Relaxed structures from a DFT study of a vacancy of O at the 180° domain wall on (010) in polar orthorhombic (Pca21) HfO2

They can include metastable forms and reference structures, such as a clean host or a free molecule. Learned potentials proposed many of the starting structures, and made any amorphous part.

The defect with the wall at one place (Hf56O111, charge +2), relaxed in r2SCAN+rVV10:
167
Lattice="5.0433 5.2312 0 -5.0433 5.2312 0 -0.0003 0.0004 35.0607" pbc="T T T"
O 1.153 1.252 0.227
O 1.153 6.483 0.226
O -1.367 6.604 0.225
O 3.676 6.605 0.225
Hf -0.07 2.801 1.125
Hf -2.592 5.057 1.126
Hf 2.452 5.058 1.126
Hf -0.07 8.033 1.124
O 1.798 3.293 2.103
O -0.723 4.569 2.104
O 4.32 4.569 2.102
O 1.796 8.524 2.104
O -0.704 1.964 2.884
O -3.225 5.899 2.884
O 1.819 5.9 2.884
O -0.705 7.195 2.882
Hf -0.052 0.187 3.799
Hf -0.051 5.421 3.799
Hf -2.571 7.678 3.799
Hf 2.471 7.678 3.801
O -1.333 3.869 4.79
O 3.712 3.868 4.785
O -3.853 4.001 4.791
O 1.189 4.002 4.786
O 1.214 1.394 5.21
O -1.308 6.474 5.215
O 3.737 6.476 5.214
O 1.213 6.63 5.211
Hf -0.058 2.796 6.108
Hf -2.589 5.075 6.112
Hf 2.459 5.073 6.115
Hf -0.068 8.031 6.116
O 1.768 3.323 7.136
O 4.283 4.552 7.143
O -0.774 4.535 7.15
O 1.747 8.571 7.161
O -0.714 1.957 7.879
O -3.242 5.925 7.877
O 1.785 5.932 7.861
O -0.732 7.191 7.877
Hf -0.027 0.175 8.792
Hf -0.056 5.419 8.775
Hf -2.575 7.691 8.795
Hf 2.503 7.69 8.776
O 1.172 4.023 9.773
O -1.324 9.085 9.823
O -1.355 3.865 9.859
O -3.837 4.044 9.878
O 1.243 1.409 10.243
O 3.766 6.423 10.2
O -1.279 6.454 10.227
O 1.254 6.661 10.206
Hf -0.073 2.78 11.122
Hf 2.426 5.084 11.099
Hf -0.027 8.01 11.076
Hf -2.556 5.11 11.194
O 1.668 3.366 12.108
O 4.048 4.316 12.312
O -0.835 4.468 12.267
O 1.627 8.697 12.323
O -0.793 1.82 12.792
O -0.605 7.057 12.803
O 1.809 5.93 12.871
O -3.258 6.095 13.004
Hf -2.261 7.895 13.595
Hf 0.022 0.073 13.734
Hf 2.572 7.695 13.802
Hf 0.023 5.341 13.872
O 1.348 3.907 14.817
O -1.188 3.746 14.901
O -1.139 9.05 14.881
O -3.716 4.222 14.964
O -1.401 6.45 15.157
O 1.352 6.653 15.219
O -0.894 1.16 15.254
Hf 2.634 5.056 16.237
Hf 0.074 2.799 16.331
Hf -2.357 4.984 16.315
Hf 0.078 8.026 16.269
O 1.899 3.306 17.152
O -0.602 4.475 17.232
O 1.867 8.519 17.246
O -0.696 9.704 17.259
O -3.358 6.033 17.693
O -0.715 7.056 17.849
O -0.735 1.895 17.916
O 1.846 5.907 17.891
Hf 0.007 0.16 18.939
Hf -2.478 7.678 18.917
Hf 0.06 5.394 18.983
Hf 2.544 7.653 18.967
O -1.209 3.826 19.846
O -3.734 4.017 19.84
O 1.322 3.986 19.841
O -1.214 9.044 19.857
O 1.292 1.373 20.203
O -1.249 6.455 20.245
O 3.8 6.442 20.283
O 1.271 6.594 20.278
Hf 0.038 2.769 21.266
Hf -2.487 5.045 21.266
Hf 2.556 5.032 21.285
Hf 0.028 8.018 21.28
O 1.885 3.259 22.175
O -0.627 4.554 22.166
O 1.886 8.499 22.17
O -0.638 9.783 22.185
O -0.676 1.933 22.947
O -3.208 5.899 22.933
O -0.683 7.155 22.942
O 1.848 5.891 22.952
Hf -0.026 5.398 23.945
Hf 2.496 7.658 23.945
Hf -0.027 0.173 23.951
Hf -2.549 7.655 23.95
O 1.187 3.849 24.828
O -1.335 3.979 24.825
O 3.708 3.979 24.828
O 1.188 9.082 24.826
O 1.215 1.354 25.287
O -1.307 6.474 25.286
O 3.735 6.477 25.29
O 1.213 6.587 25.286
Hf -0.084 2.792 26.238
Hf -2.604 5.04 26.239
Hf 2.437 5.042 26.238
Hf -0.084 8.023 26.236
O -1.963 3.268 27.161
O 3.079 3.268 27.161
O 0.556 4.567 27.161
O 0.557 9.798 27.16
O 0.557 1.941 27.944
O -1.966 5.897 27.944
O 3.077 5.896 27.945
O 0.557 7.172 27.944
Hf -0.104 0.172 28.912
Hf -0.104 5.404 28.912
Hf -2.625 7.668 28.913
Hf 2.418 7.667 28.913
O 1.155 3.857 29.838
O -1.367 3.986 29.838
O 3.676 3.986 29.839
O 1.155 9.088 29.839
O 1.159 1.244 30.275
O 1.159 6.476 30.276
O -1.362 6.599 30.275
O 3.681 6.599 30.275
Hf -0.112 2.794 31.218
Hf -2.634 5.053 31.219
Hf 2.41 5.052 31.22
Hf -0.112 8.025 31.218
O -1.984 3.28 32.169
O 3.059 3.28 32.169
O 0.537 4.568 32.169
O 0.537 9.8 32.169
O 0.537 1.955 32.953
O -1.985 5.896 32.953
O 3.058 5.896 32.953
O 0.537 7.186 32.953
Hf -0.112 0.185 33.893
Hf -0.112 5.416 33.893
Hf -2.634 7.669 33.894
Hf 2.41 7.669 33.894
O -1.342 3.872 34.828
O 3.701 3.872 34.827
O 1.18 3.984 34.827
O 1.181 9.215 34.827
